Relaxed structures: HfPd5Cu2

One point defect at a time was put into HfPd5Cu2: Pd-on-Cu antisite; Pd vacancy (next to 4 Cu, 2 Hf and 6 Pd). The perfect cell has 32 atoms. Its lattice was held, and the atoms relaxed.

HfPd5Cu2 (C2/m), relaxed in r2SCAN:
{"group": "C2/m", "cell": {"a": 5.724, "b": 5.724, "c": 7.649, "beta": 111.97}, "sites": [["Cu", "4i", 0.2494, 0.5, 0.4985], ["Hf", "2a", 0, 0, 0], ["Pd", "2b", 0, 0.5, 0], ["Pd", "8j", 0.1154, 0.25, 0.7307]]}

HfPd5Cu2 (C2/m), relaxed in PBEsol:
{"group": "C2/m", "cell": {"a": 5.679, "b": 5.679, "c": 7.624, "beta": 111.86}, "sites": [["Cu", "4i", 0.2492, 0.5, 0.4987], ["Hf", "2a", 0, 0, 0], ["Pd", "2b", 0, 0.5, 0], ["Pd", "8j", 0.1154, 0.25, 0.7309]]}

A neutral Pd-on-Cu antisite in HfPd5Cu2 (C2/m), 32-atom cell, relaxed in r2SCAN:
32
Lattice="-2.0237 2.0237 -7.0938 0 -8.0947 0 -8.0947 0 0" pbc="T T T"
Hf -6.076 -6.066 -7.078
Pd -4.061 -4.06 -7.083
Hf -10.113 -2.029 -7.084
Pd -8.082 0.013 -7.083
Pd -4.061 0.014 -7.089
Pd -8.088 -6.069 -5.166
Pd -4.054 -6.07 -5.166
Pd -6.073 -4.054 -5.166
Pd -2.021 -4.097 -5.239
Pd -8.045 -2.026 -5.239
Pd -4.097 -2.023 -5.24
Pd -6.072 0.007 -5.166
Pd -2.024 0.05 -5.24
Cu -8.12 -4.022 -3.56
Cu -4.021 -4.021 -3.558
Pd -2.024 -2.024 -3.561
Cu -8.121 -0.026 -3.558
Cu -4.023 -0.025 -3.566
Cu -6.071 -6.071 -3.527
Cu -2.023 -6.071 -3.53
Cu -6.071 -2.025 -3.53
Pd -8.095 -6.067 -1.912
Pd -4.046 -6.075 -1.919
Pd -2.018 -4.074 -1.859
Pd -6.075 -4.047 -1.912
Pd -8.068 -2.029 -1.859
Pd -4.074 -2.019 -1.867
Pd -6.067 -0.001 -1.919
Pd -2.028 0.026 -1.867
Pd -6.058 -6.084 -0.011
Hf -4.053 -4.053 -0.021
Hf -8.089 0.005 -0.021

A neutral Pd-on-Cu antisite in HfPd5Cu2 (C2/m), 32-atom cell, relaxed in PBEsol:
32
Lattice="-2.0077 2.0077 -7.0759 0 -8.0308 0 -8.0308 0 0" pbc="T T T"
Hf -6.028 -6.018 -7.06
Pd -4.027 -4.026 -7.066
Hf -10.033 -2.013 -7.067
Pd -8.02 0.012 -7.066
Pd -4.027 0.012 -7.071
Pd -8.025 -6.021 -5.156
Pd -4.021 -6.022 -5.156
Pd -2.005 -4.06 -5.223
Pd -6.025 -4.021 -5.156
Pd -7.986 -2.01 -5.223
Pd -4.06 -2.008 -5.224
Pd -6.024 0.005 -5.156
Pd -2.008 0.045 -5.224
Pd -2.008 -2.007 -3.551
Cu -3.991 -0.025 -3.554
Cu -6.023 -6.024 -3.521
Cu -2.007 -6.023 -3.524
Cu -8.056 -3.99 -3.549
Cu -3.99 -3.989 -3.547
Cu -6.023 -2.008 -3.524
Cu -8.057 -0.026 -3.547
Pd -8.031 -6.02 -1.907
Pd -4.014 -6.027 -1.913
Pd -6.026 -4.015 -1.907
Pd -2.003 -4.041 -1.856
Pd -8.005 -2.012 -1.856
Pd -4.04 -2.003 -1.862
Pd -6.019 -0.001 -1.913
Pd -2.012 0.025 -1.862
Pd -6.012 -6.034 -0.011
Hf -4.021 -4.021 -0.019
Hf -8.025 0.005 -0.019

A neutral Pd vacancy (next to 4 Cu, 2 Hf and 6 Pd) in HfPd5Cu2 (C2/m), 32-atom cell, relaxed in r2SCAN:
31
Lattice="-2.0237 2.0237 -7.0938 0 -8.0947 0 -8.0947 0 0" pbc="T T T"
Hf -2.036 -6.062 -7.07
Pd -4.011 -4.062 -7.055
Pd -8.132 -4.045 -7.059
Hf -10.097 -2.034 -7.058
Pd -8.108 -0.002 -7.092
Pd -4.034 0.016 -7.088
Pd -8.104 -6.072 -5.193
Pd -4.039 -6.074 -5.169
Pd -6.07 -4.048 -5.176
Pd -8.103 -2.022 -5.169
Pd -4.038 -2.023 -5.193
Pd -6.07 0.001 -5.2
Pd -2.024 0.001 -5.141
Cu -2.014 -5.972 -3.583
Cu -8.196 -4.055 -3.624
Cu -3.941 -4.041 -3.625
Cu -2.027 -2.121 -3.579
Cu -6.083 -6.075 -3.532
Cu -6.069 -2.019 -3.528
Cu -8.072 0.008 -3.549
Cu -4.069 -0.008 -3.548
Pd -8.101 -6.058 -1.893
Pd -4.041 -6.057 -1.921
Pd -6.077 -4.054 -1.927
Pd -2.017 -4.054 -1.858
Pd -8.101 -2.037 -1.905
Pd -4.041 -2.039 -1.915
Pd -6.077 0.007 -1.885
Pd -2.019 0.007 -1.943
Hf -4.072 -4.05 -0.008
Hf -4.034 0.002 -0.019

A neutral Pd vacancy (next to 4 Cu, 2 Hf and 6 Pd) in HfPd5Cu2 (C2/m), 32-atom cell, relaxed in PBEsol:
31
Lattice="-2.0077 2.0077 -7.0759 0 -8.0308 0 -8.0308 0 0" pbc="T T T"
Pd -4.001 0.015 -7.071
Hf -2.019 -6.009 -7.045
Pd -8.057 -4.013 -7.046
Pd -3.989 -4.029 -7.041
Hf -10.018 -2.024 -7.033
Pd -8.034 -6.026 -5.182
Pd -4.014 -6.028 -5.158
Pd -6.022 -4.016 -5.159
Pd -8.033 -2.003 -5.159
Pd -4.013 -2.004 -5.179
Pd -6.023 0.001 -5.189
Pd -2.008 0.001 -5.129
Cu -1.998 -5.922 -3.579
Cu -8.132 -4.022 -3.613
Cu -3.908 -4.01 -3.614
Cu -2.009 -2.107 -3.574
Cu -6.036 -6.028 -3.523
Cu -6.023 -2.002 -3.519
Cu -8.008 0.007 -3.539
Cu -4.038 -0.007 -3.536
Pd -8.039 -6.01 -1.885
Pd -4.008 -6.009 -1.92
Pd -6.031 -4.021 -1.921
Pd -1.999 -4.021 -1.85
Pd -8.038 -2.021 -1.897
Pd -4.008 -2.023 -1.911
Pd -6.031 0.006 -1.878
Pd -2.001 0.006 -1.939
Hf -4.039 -4.017 -0.009
Pd -6.038 -2.01 0
Hf -4.003 0.001 -0.02
